Relaxed structures from a DFT study of rutile TiO2; (001) film at -2% biaxial strain

They can include metastable forms, forms that only their symmetry keeps from distorting, and reference structures, such as a clean host or a free molecule. Many lattices were held, and may come from another functional. Learned potentials proposed many of the starting structures, and made any amorphous part.

A crystal, started in the rutile structure (TiO2), relaxed in PBEsol while clamped as a (001) film:
{"group": "P4_2/mnm", "cell": {"a": 4.501, "c": 2.98}, "sites": [["O", "4g", 0.196, 0.804, 0], ["Ti", "2b", 0, 0, 0.5]]}

A crystal, started in the rutile structure (TiO2), relaxed in r2SCAN+rVV10 while clamped as a (001) film:
{"group": "P4_2/mnm", "cell": {"a": 4.492, "c": 2.992}, "sites": [["O", "4g", 0.1961, 0.8039, 0], ["Ti", "2b", 0, 0, 0.5]]}

A crystal, started in the rutile structure (TiO2), relaxed in LDA while clamped as a (001) film:
{"group": "P4_2/mnm", "cell": {"a": 4.46, "c": 2.961}, "sites": [["O", "4g", 0.1963, 0.8037, 0], ["Ti", "2b", 0, 0, 0.5]]}
